Relaxed point defects in Ag2CdSnSeS3 (Cm)

Each is one defect in a periodic cell, named by the atoms that it adds and removes. Nearby atoms may have rearranged, and its site needn't be the most stable one. Unless it was free, the lattice is the bulk crystal's, which may come from another functional.

Zn in place of one Sn atom (Ag12Cd6S18Se6Sn5Zn, charge -2), relaxed in r2SCAN+rVV10:
48
Lattice="8.1808 -4.0459 -5.9978 -8.2478 4.0459 -6.0034 8.2143 8.0919 0.0028" pbc="T T T"
S 1.959 2.112 -10.552
S 6.096 6.141 -10.515
Cd 2.099 0.007 -9.054
Cd 6.088 3.933 -9.143
Sn 1.96 4.037 -9.085
Sn 6.078 8.102 -9.085
S 4.17 0.003 -7.715
S -0.005 4.051 -7.673
S 8.209 4.074 -7.665
S 4.101 8.127 -7.68
Se 7.956 0.011 -7.608
Se -0.124 0.057 -7.553
Se 12.178 4.02 -7.518
Se -4.26 4.069 -7.523
Se 3.958 4.065 -7.516
Se -0.148 8.043 -7.527
Ag 8.181 -2.07 -6.074
Ag 4.084 -1.816 -6.059
Ag 8.213 2.091 -6.078
Ag 4.111 1.801 -6.037
Ag 12.311 1.827 -5.988
Ag 8.196 5.972 -6.019
Ag 4.124 6.259 -5.997
Ag 4.166 9.983 -5.953
Ag -0.029 10.228 -6.003
Ag -0.06 2.218 -5.915
Ag -0.068 5.864 -5.903
Ag -4.078 6.265 -5.934
S 6.121 -2.114 -4.563
S 6.151 2.129 -4.561
S 10.233 1.939 -4.542
S 2.056 1.951 -4.546
S -2.087 2.191 -4.495
S -2.101 5.916 -4.501
S 6.152 6.008 -4.515
S 2.05 6.163 -4.545
S 10.243 6.165 -4.54
S 2.021 10.029 -4.548
Sn 1.984 0.022 -3.082
Cd 6.119 0.007 -3.114
Zn -2.168 4.056 -3.108
Sn 6.089 4.05 -3.083
Cd 10.226 4.054 -3.104
Sn 1.992 8.096 -3.081
Cd 6.127 8.216 -3.145
Cd 1.894 4.052 -3.039
S 0.026 -0.017 -1.66
S 4.11 4.029 -1.702

Zn in place of one Sn atom (Ag12Cd6S18Se6Sn5Zn), relaxed in r2SCAN+rVV10:
48
Lattice="8.1808 -4.0459 -5.9978 -8.2478 4.0459 -6.0034 8.2143 8.0919 0.0028" pbc="T T T"
S 1.858 2.121 -10.553
S 6.219 6.218 -10.573
Zn 5.543 0.443 -9.167
Cd 6.022 4.078 -9.189
Sn 1.942 4.033 -9.062
Sn 6.051 8.138 -9.107
Cd 1.879 0.103 -8.967
S 3.985 0.002 -7.67
S 8.184 3.961 -7.746
S 4.058 7.948 -7.738
S -0.009 4.026 -7.637
Se 12.217 3.998 -7.48
Se -4.195 4.11 -7.503
Se 3.957 4.113 -7.523
Se -0.165 8.002 -7.521
Se 7.943 8.127 -7.421
Ag 3.498 9.907 -6.408
Ag 8.167 -2.165 -6.143
Ag 4.138 -1.859 -6.05
Ag 4.25 1.89 -6.125
Ag 8.233 5.823 -6.059
Ag 12.438 1.805 -5.984
Ag 0.023 2.209 -5.887
Ag -0.067 5.829 -5.907
Ag 4.176 6.233 -5.88
Ag -4.24 6.332 -5.945
Ag 0.2 10.082 -5.914
Ag 8.276 2.602 -5.727
S 6.15 -2.069 -4.569
S 2.179 1.844 -4.62
S 10.319 1.876 -4.587
S -2.166 6.094 -4.62
S 10.273 6.119 -4.571
S 2.03 6.158 -4.575
S 6.15 2.142 -4.533
S 6.222 6.049 -4.496
S 2.162 10.065 -4.379
S -1.499 2.447 -3.852
Cd 2.001 3.973 -3.23
Cd 10.163 4.009 -3.156
Sn 2.059 -0.038 -3.104
Cd 6.159 0.01 -3.099
Sn 6.071 4.084 -3.057
Sn 2.049 8.038 -3.049
Cd 6.229 8.13 -2.976
Se -0.431 3.582 -2.164
S 4.057 4.058 -1.726
S 8.374 7.922 -1.596

Zn in place of one Sn atom (Ag12Cd6S18Se6Sn5Zn, charge +2), loosely relaxed in r2SCAN+rVV10:
48
Lattice="8.1808 -4.0459 -5.9978 -8.2478 4.0459 -6.0034 8.2143 8.0919 0.0028" pbc="T T T"
S 2.041 2.142 -10.631
S 6.151 6.143 -10.519
Cd 1.459 -0.021 -9.534
Sn 1.988 4.027 -9.074
Cd 6.092 3.977 -9.126
Sn 5.985 8.034 -9.022
S 0.036 4.051 -7.663
S 8.195 3.907 -7.631
S 4.026 7.962 -7.635
Se 3.979 3.901 -7.482
Se -4.282 4.018 -7.475
Se 8.054 8.02 -7.511
Se -0.044 8.198 -7.469
S 5.136 0.01 -7.387
Se 12.183 4.207 -7.45
Se 7.358 -0.028 -7.31
Ag -0.113 2.17 -6.065
Ag -0.087 5.943 -6.065
Ag -4.055 6.24 -6.09
Ag 4.196 9.879 -6.059
Ag 3.984 -1.631 -5.962
Ag 12.376 2.001 -5.996
Ag 8.187 5.787 -6.028
Ag 4.115 6.088 -5.964
Ag 0.046 10.433 -5.988
Ag 8.121 -2.169 -5.877
Ag 4.033 1.679 -5.949
Ag 8.178 2.094 -5.907
S 1.965 1.914 -4.609
S 10.276 1.897 -4.57
S -2.07 2.071 -4.594
S -2.086 6.043 -4.621
S 1.971 6.223 -4.582
S 10.202 6.184 -4.554
S 2.104 9.952 -4.591
S 6.043 -2.132 -4.452
S 6.098 2.135 -4.451
S 6.166 6.006 -4.516
Zn -2.126 4.067 -3.616
Cd 2.547 4.077 -3.497
Cd 10.235 4.024 -3.155
Cd 6.083 8.163 -3.117
Sn 1.995 0.012 -3.049
Cd 6.124 0.001 -3.017
Sn 6.213 4.105 -3.021
Sn 2.001 8.09 -3.018
S 0.003 0.129 -1.66
S 4.205 4.147 -1.645

Zn in place of one Sn atom (Ag12Cd6S18Se6Sn5Zn, charge +1, atomic moments summing to 0.8 μB), loosely relaxed in r2SCAN+rVV10:
48
Lattice="8.1808 -4.0459 -5.9978 -8.2478 4.0459 -6.0034 8.2143 8.0919 0.0028" pbc="T T T"
S 1.868 2.103 -10.554
S 6.253 6.227 -10.586
Zn 5.542 0.424 -9.199
Cd 6.034 4.12 -9.175
Sn 1.952 4.029 -9.073
Sn 6.056 8.132 -9.102
Cd 1.841 0.092 -8.954
S 3.967 0.023 -7.673
S 8.192 3.937 -7.744
S 4.059 7.928 -7.74
S 0.009 4.054 -7.637
Se 12.215 4.011 -7.461
Se -4.185 4.079 -7.506
Se 3.962 4.079 -7.511
Se -0.148 7.997 -7.531
Se 7.936 8.128 -7.392
Ag 3.57 9.884 -6.355
Ag 8.166 -2.138 -6.121
Ag 4.161 -1.824 -6.066
Ag 4.252 1.867 -6.102
Ag 8.223 5.802 -6.053
Ag 12.449 1.813 -5.961
Ag -4.279 6.306 -5.984
Ag 0.005 2.237 -5.904
Ag -0.138 5.839 -5.883
Ag 4.139 6.216 -5.877
Ag 0.252 10.074 -5.934
Ag 8.25 2.497 -5.795
S 6.151 -2.069 -4.572
S 2.161 1.835 -4.61
S 10.304 1.86 -4.61
S -2.219 6.129 -4.626
S 10.281 6.121 -4.584
S 1.99 6.151 -4.588
S 6.149 2.152 -4.528
S 6.205 6.076 -4.504
S 2.19 10.07 -4.366
S -1.497 2.46 -3.85
Cd 2.012 3.974 -3.225
Cd 10.177 3.999 -3.177
Sn 2.06 -0.049 -3.094
Cd 6.17 0.016 -3.101
Sn 6.085 4.109 -3.063
Sn 2.054 8.038 -3.053
Cd 6.226 8.152 -2.964
Se -0.419 3.612 -2.147
S 4.07 4.082 -1.724
S 8.381 7.945 -1.585

Zn in place of one Sn atom (Ag32Cd16S48Se16Sn15Zn, charge -1, atomic moments summing to 0.8 μB), relaxed in r2SCAN+rVV10:
128
Lattice="0 16.1838 0 -16.4285 0 -0.0056 -8.1473 8.0919 11.9984" pbc="T T T"
Ag -16.388 1.852 0.022
Ag -4.085 2.184 0.019
Ag -12.269 5.902 0.024
Ag -4.082 5.9 0.021
Ag -16.385 6.23 0.007
Ag -8.2 6.209 0.011
Ag -16.386 9.951 0.014
Ag -8.2 9.97 0.019
Ag -12.267 10.297 0.017
Ag -4.087 10.281 0.018
Ag -4.079 13.994 0.024
Ag -16.389 14.327 0.012
Ag -8.26 1.823 0.082
Ag -12.207 2.213 0.076
Ag -12.216 13.998 0.062
Ag -8.252 14.351 0.086
S -10.257 1.856 1.525
S -2.044 1.932 1.46
S -14.359 2.117 1.452
S -6.15 2.113 1.458
S -14.355 5.975 1.471
S -6.158 5.973 1.473
S -10.25 6.144 1.5
S -2.038 6.165 1.463
S -10.252 10.047 1.503
S -2.042 10.026 1.464
S -14.352 10.216 1.47
S -6.158 10.216 1.477
S -14.364 14.071 1.451
S -6.142 14.076 1.461
S -10.263 14.323 1.512
S -2.039 14.259 1.461
Cd -10.26 3.93 2.856
Sn -14.381 4.027 2.93
Sn -6.186 4.025 2.931
Cd -2.051 4.04 2.904
Cd -14.376 8.094 2.896
Sn -10.282 8.095 2.928
Cd -6.162 8.092 2.901
Sn -2.071 8.094 2.93
Cd -2.053 12.148 2.904
Sn -14.381 12.16 2.928
Sn -6.184 12.162 2.932
Cd -10.267 12.26 2.856
Cd -14.269 16.182 2.938
Zn -10.33 16.171 2.898
Sn -2.076 16.185 2.938
Cd -6.266 16.185 2.959
S -16.362 4.049 4.325
S -8.145 4.034 4.347
S -12.258 8.096 4.334
S -4.04 8.097 4.332
S -16.362 12.144 4.324
S -8.148 12.16 4.344
S -12.19 16.181 4.276
S -4.061 16.192 4.308
Se -8.392 16.175 4.405
Se -12.386 4.029 4.499
Se -4.176 4.047 4.487
Se -16.501 8.095 4.488
Se -8.281 8.097 4.501
Se -4.175 12.145 4.491
Se -12.389 12.159 4.504
Se -16.48 16.187 4.46
Ag -8.148 14.104 5.949
Ag -8.168 18.244 5.933
Ag -16.362 5.897 6.022
Ag -8.148 5.891 6.005
Ag -20.471 6.224 6.014
Ag -12.253 6.209 5.991
Ag -20.466 9.955 6.019
Ag -12.255 9.965 6.001
Ag -16.364 10.281 6.013
Ag -8.149 10.29 5.999
Ag -16.357 14.013 6.008
Ag -20.472 14.341 6.006
Ag -12.264 14.403 5.96
Ag -20.481 18.028 6.015
Ag -12.273 17.954 5.956
Ag -16.361 18.349 6.004
S -10.229 14.068 7.434
S -10.237 18.308 7.43
S -18.437 5.987 7.474
S -10.222 5.976 7.459
S -14.319 6.161 7.457
S -6.121 6.166 7.461
S -14.324 10.027 7.461
S -6.121 10.031 7.461
S -18.433 10.204 7.475
S -10.221 10.213 7.458
S -18.434 14.072 7.464
S -14.322 14.258 7.468
S -6.124 14.262 7.463
S -14.324 18.115 7.468
S -6.14 18.122 7.461
S -18.439 18.302 7.461
Cd -18.454 8.092 8.942
Sn -14.364 8.09 8.928
Cd -10.232 8.09 8.897
Sn -6.13 8.096 8.935
Sn -18.468 12.14 8.936
Cd -14.351 12.142 8.904
Cd -6.121 12.146 8.899
Sn -10.248 12.153 8.919
Cd -18.454 16.188 8.903
Sn -14.364 16.186 8.934
Cd -10.239 16.19 8.866
Sn -6.145 16.193 8.925
Sn -18.469 20.231 8.936
Cd -14.355 20.227 8.905
Sn -10.253 20.214 8.918
Cd -6.123 20.229 8.899
S -16.314 8.092 10.343
S -8.116 8.099 10.323
S -20.44 12.134 10.332
S -12.22 12.141 10.324
S -16.336 16.187 10.342
S -8.124 16.19 10.319
S -12.224 20.237 10.324
S -20.443 20.255 10.327
Se -20.584 8.111 10.523
Se -12.353 8.096 10.485
Se -16.466 12.108 10.501
Se -8.25 12.137 10.488
Se -20.578 16.195 10.496
Se -12.353 16.188 10.484
Se -8.253 20.238 10.488
Se -16.468 20.263 10.5
